Relaxed surfaces of Ta2HfSb (P42/mmc)

Miller indices refer to the conventional cell with roughly a = 5.3 Å, c = 5.4 Å. A slab's termination, or an adsorbate's site, needn't be the most stable one. Unless it was free, the lattice is the bulk crystal's, which may come from another functional.

A (112) slab (10 Hf, 10 Sb and 20 Ta atoms), relaxed in r2SCAN+rVV10:
40
Lattice="7.5536 0 0 0 9.241 0 0 0 24.7892" pbc="T T F"
Ta 4.49 2.518 7.792
Ta 6.841 7.139 7.792
Hf 7.241 3.483 7.922
Hf 4.089 8.103 7.922
Sb 1.772 1.392 8.046
Sb 2.005 6.013 8.046
Ta 6.353 0.696 8.674
Ta 4.977 5.317 8.674
Ta 2.915 3.788 9.727
Ta 0.862 8.408 9.727
Hf 3.78 0.663 10.117
Hf 7.551 5.284 10.117
Sb 5.677 3.005 10.358
Sb 5.653 7.626 10.358
Ta 0.924 2.313 10.757
Ta 2.853 6.933 10.757
Ta 6.635 0.69 11.821
Ta 4.695 5.31 11.821
Hf 3.688 2.279 12.395
Sb 1.888 4.59 12.395
Hf 0.089 6.9 12.395
Sb 1.888 9.21 12.395
Ta 6.635 3.869 12.968
Ta 4.695 8.489 12.968
Ta 0.924 2.246 14.033
Ta 2.853 6.866 14.033
Sb 5.677 1.554 14.431
Sb 5.653 6.174 14.431
Hf 3.78 3.896 14.672
Hf 7.551 8.516 14.672
Ta 2.915 0.771 15.062
Ta 0.862 5.392 15.062
Ta 6.353 3.862 16.115
Ta 4.977 8.483 16.115
Sb 1.772 3.166 16.743
Sb 2.005 7.787 16.743
Hf 7.241 1.076 16.867
Hf 4.089 5.696 16.867
Ta 4.49 2.041 16.997
Ta 6.841 6.661 16.997

A (101) slab (6 Hf, 6 Sb and 12 Ta atoms), relaxed in r2SCAN+rVV10 with the first 8 atoms held:
24
Lattice="5.3412 0 0 0 7.541 0 0 0 25.3688" pbc="T T F"
Sb 2.671 3.758 11.27
Sb 0 7.528 11.27
Hf 0 4.697 12.213
Ta 2.671 6.581 12.214
Ta 1.334 1.866 13.156
Ta 4.008 1.866 13.156
Ta 2.671 4.692 14.097
Hf 0 6.576 14.098
Sb 0 3.722 7.572
Sb 2.671 7.526 7.586
Hf 0 0.682 8.346
Ta 2.671 3.029 8.501
Ta 1.339 5.619 9.445
Ta 4.002 5.619 9.445
Ta 2.671 1.025 10.319
Hf 0 2.723 10.327
Sb 2.671 0.036 14.945
Sb 0 3.694 15.005
Hf 0 0.923 16.239
Ta 2.671 2.768 16.231
Ta 1.342 5.677 16.741
Ta 3.999 5.677 16.741
Ta 2.671 0.539 17.727
Hf 0 3.274 17.874

A (001) slab (12 Hf, 12 Sb and 24 Ta atoms), relaxed in r2SCAN+rVV10:
48
Lattice="5.3412 0 0 0 10.6824 0 0 0 30.9701" pbc="T T F"
Sb 2.671 10.62 7.49
Ta 1.336 7.999 7.806
Ta 4.005 7.999 7.806
Hf 0 5.555 8.643
Hf 0 10.465 8.605
Sb 0 2.662 10.021
Ta 2.671 6.61 9.993
Ta 2.671 1.285 10.161
Ta 2.671 9.315 10.175
Sb 0 8.008 10.345
Ta 2.671 3.961 10.38
Hf 0 0.057 11.427
Hf 0 5.291 11.422
Ta 1.335 2.698 12.746
Ta 4.007 2.698 12.746
Sb 2.671 0.026 12.822
Sb 2.671 5.397 12.865
Ta 1.335 8.049 12.892
Ta 4.006 8.049 12.892
Hf 0 5.377 14.146
Hf 0 10.669 14.148
Sb 0 2.686 15.414
Ta 2.671 1.354 15.488
Ta 2.671 4.029 15.515
Ta 2.671 6.695 15.482
Ta 2.671 9.371 15.455
Sb 0 8.027 15.556
Hf 0 0.036 16.825
Hf 0 5.328 16.823
Sb 2.671 0.056 18.105
Ta 1.335 2.708 18.078
Ta 4.006 2.708 18.078
Sb 2.671 5.367 18.148
Ta 1.335 8.039 18.225
Ta 4.007 8.039 18.225
Hf 0 5.398 19.543
Hf 0 10.632 19.548
Sb 0 2.667 20.625
Ta 2.671 9.302 20.59
Ta 2.671 3.974 20.795
Ta 2.671 6.626 20.809
Sb 0 8.004 20.95
Ta 2.671 1.269 20.977
Hf 0 0.214 22.327
Hf 0 5.124 22.366
Ta 1.336 2.658 23.165
Ta 4.005 2.658 23.165
Sb 2.671 5.279 23.48

A (212) slab (24 Hf, 24 Sb and 48 Ta atoms), relaxed in r2SCAN+rVV10:
96
Lattice="11.9433 0 0 4.7773 14.3054 0 0 0 25.6665" pbc="T T F"
Hf 4.981 13.769 7.536
Sb 9.615 0.932 7.587
Hf 2.429 6.732 7.612
Ta 2.536 0.916 8.268
Ta 4.882 8.068 8.259
Sb 8.186 5.11 8.422
Ta 4.905 5.326 8.433
Sb 10.646 12.277 8.435
Ta 13.59 12.079 8.548
Ta 7.382 12.433 8.476
Ta 11.116 4.87 8.556
Ta 12.075 2.034 8.992
Ta 14.487 9.242 9.021
Hf 2.175 4.34 9.144
Hf 7.231 0.867 9.201
Hf 9.745 8.05 9.183
Hf 4.621 11.455 9.178
Sb 4.784 2.466 9.275
Sb 7.203 9.573 9.275
Ta 9.605 2.827 9.831
Ta 12.033 9.975 9.852
Ta 12.405 6.751 10.019
Ta 14.84 13.844 10.126
Ta 6.4 6.663 10.17
Ta 8.825 13.817 10.185
Sb 3.402 6.782 10.334
Sb 5.824 13.916 10.326
Ta 7.155 3.526 10.73
Ta 9.583 10.672 10.699
Hf 2.345 2.213 11.006
Hf 9.571 5.881 10.958
Hf 4.755 9.355 11.017
Hf 11.988 13.002 10.993
Sb 11.934 4.022 11.173
Sb 14.341 11.16 11.191
Ta 4.752 4.457 11.421
Ta 7.165 11.585 11.437
Ta 5.404 1.188 11.931
Ta 11.291 1.264 11.937
Ta 7.793 8.341 11.92
Ta 13.661 8.417 11.933
Sb 8.354 1.195 11.989
Sb 10.731 8.357 12.004
Ta 2.373 5.124 12.421
Ta 4.779 12.272 12.422
Hf 9.496 3.8 12.803
Sb 7.162 5.591 12.831
Hf 11.891 10.948 12.81
Sb 9.558 12.73 12.836
Hf 2.447 0.215 12.864
Hf 4.829 7.372 12.856
Ta 11.942 6.049 13.245
Ta 14.348 13.197 13.246
Sb 3.589 2.82 13.678
Ta 6.54 2.827 13.735
Ta 12.596 2.751 13.73
Ta 15.003 9.904 13.734
Sb 5.99 9.963 13.662
Ta 8.927 9.979 13.747
Ta 9.555 6.736 14.23
Ta 11.969 13.863 14.245
Sb 14.323 7.161 14.476
Sb 4.787 14.299 14.493
Hf 11.965 8.965 14.65
Hf 9.599 1.802 14.66
Hf 4.733 5.318 14.674
Hf 7.149 12.44 14.709
Ta 4.788 0.489 14.937
Ta 7.138 7.648 14.968
Sb 10.897 4.404 15.34
Sb 13.319 11.538 15.332
Ta 1.88 4.476 15.541
Ta 7.896 4.504 15.482
Ta 10.321 11.658 15.496
Ta 4.315 11.57 15.648
Ta 2.339 1.188 15.835
Ta 4.688 8.345 15.814
Sb 7.159 1.549 16.391
Sb 9.517 8.747 16.392
Hf 4.712 3.148 16.466
Hf 12.1 6.866 16.489
Hf 6.976 10.27 16.484
Hf 14.546 13.98 16.523
Ta 14.177 9.078 16.646
Ta 11.811 1.981 16.675
Ta 3.131 6.241 17.118
Ta 5.605 13.45 17.111
Ta 9.339 5.888 17.191
Sb 6.075 6.043 17.231
Ta 11.816 12.994 17.233
Sb 8.535 13.211 17.244
Ta 9.407 3.099 17.398
Ta 11.838 10.252 17.407
Sb 2.328 3.083 18.08
Hf 11.74 4.552 18.131
Hf 14.291 11.589 18.054

A (102) slab (10 Hf, 10 Sb and 20 Ta atoms), relaxed in r2SCAN+rVV10 with the first 16 atoms held:
40
Lattice="5.3412 0 0 0 11.9353 0 0 0 26.3151" pbc="T T F"
Sb 2.671 9.529 11.073
Ta 2.671 2.368 11.668
Sb 0 1.171 12.265
Hf 0 4.155 12.265
Ta 1.334 7.139 12.265
Ta 4.008 7.139 12.265
Hf 0 10.123 12.265
Ta 2.671 11.91 12.861
Sb 2.671 4.749 13.456
Ta 2.671 9.523 14.05
Ta 1.334 2.358 14.647
Ta 4.008 2.358 14.647
Hf 0 5.342 14.647
Sb 0 8.326 14.647
Hf 0 11.31 14.647
Ta 2.671 7.129 15.243
Hf 0 1.812 7.373
Hf 0 7.353 7.384
Sb 0 10.769 7.413
Ta 1.276 4.709 7.714
Ta 4.066 4.709 7.714
Ta 2.671 9.84 8.247
Sb 2.671 2.304 8.708
Ta 2.671 7.238 9.096
Hf 0 8.915 9.736
Hf 0 2.964 9.836
Ta 1.346 11.903 9.906
Ta 3.995 11.903 9.906
Sb 0 5.989 9.979
Ta 2.671 4.745 10.411
Sb 2.671 11.896 15.661
Ta 2.671 4.759 16.388
Ta 1.347 9.613 16.9
Ta 3.994 9.613 16.9
Sb 0 3.597 17.084
Hf 0 6.796 17.201
Hf 0 0.577 17.276
Ta 2.671 2.156 17.356
Sb 2.671 7.246 18.191
Ta 2.671 11.593 18.432

A (211) slab (10 Hf, 10 Sb and 20 Ta atoms), relaxed in r2SCAN+rVV10:
40
Lattice="7.541 0 0 0.0252 9.2409 0 0 0 24.8083" pbc="T T F"
Hf 4.546 5.782 7.605
Ta 6.707 0.946 7.801
Sb 1.835 4.632 8.033
Sb 1.956 9.07 8.012
Ta 4.071 1.953 8.106
Ta 7.303 6.719 8.154
Hf 6.379 3.821 8.578
Ta 4.961 8.494 8.753
Hf 0.917 2.31 9.689
Ta 2.871 6.9 9.743
Ta 3.768 3.774 10.105
Ta 7.532 8.438 10.175
Sb 5.601 6.088 10.328
Sb 5.704 1.546 10.407
Hf 2.867 0.789 10.74
Ta 0.876 5.449 10.72
Ta 6.628 3.833 11.842
Hf 4.694 8.448 11.88
Sb 1.879 3.092 12.404
Ta 3.661 5.391 12.358
Sb 1.892 7.713 12.404
Ta 0.097 0.794 12.45
Hf 6.63 6.978 12.929
Ta 4.67 2.352 12.967
Ta 2.882 0.736 14.088
Hf 0.891 5.395 14.069
Sb 5.595 4.639 14.401
Sb 5.698 0.096 14.481
Ta 3.792 6.988 14.633
Ta 7.531 2.41 14.704
Hf 2.841 3.875 15.119
Ta 0.912 8.525 15.066
Ta 6.363 6.932 16.055
Hf 4.92 2.364 16.23
Ta 7.228 4.232 16.702
Ta 4.021 8.706 16.654
Sb 1.923 1.552 16.775
Sb 1.827 6.356 16.796
Ta 4.592 5.239 17.008
Hf 6.753 0.402 17.203
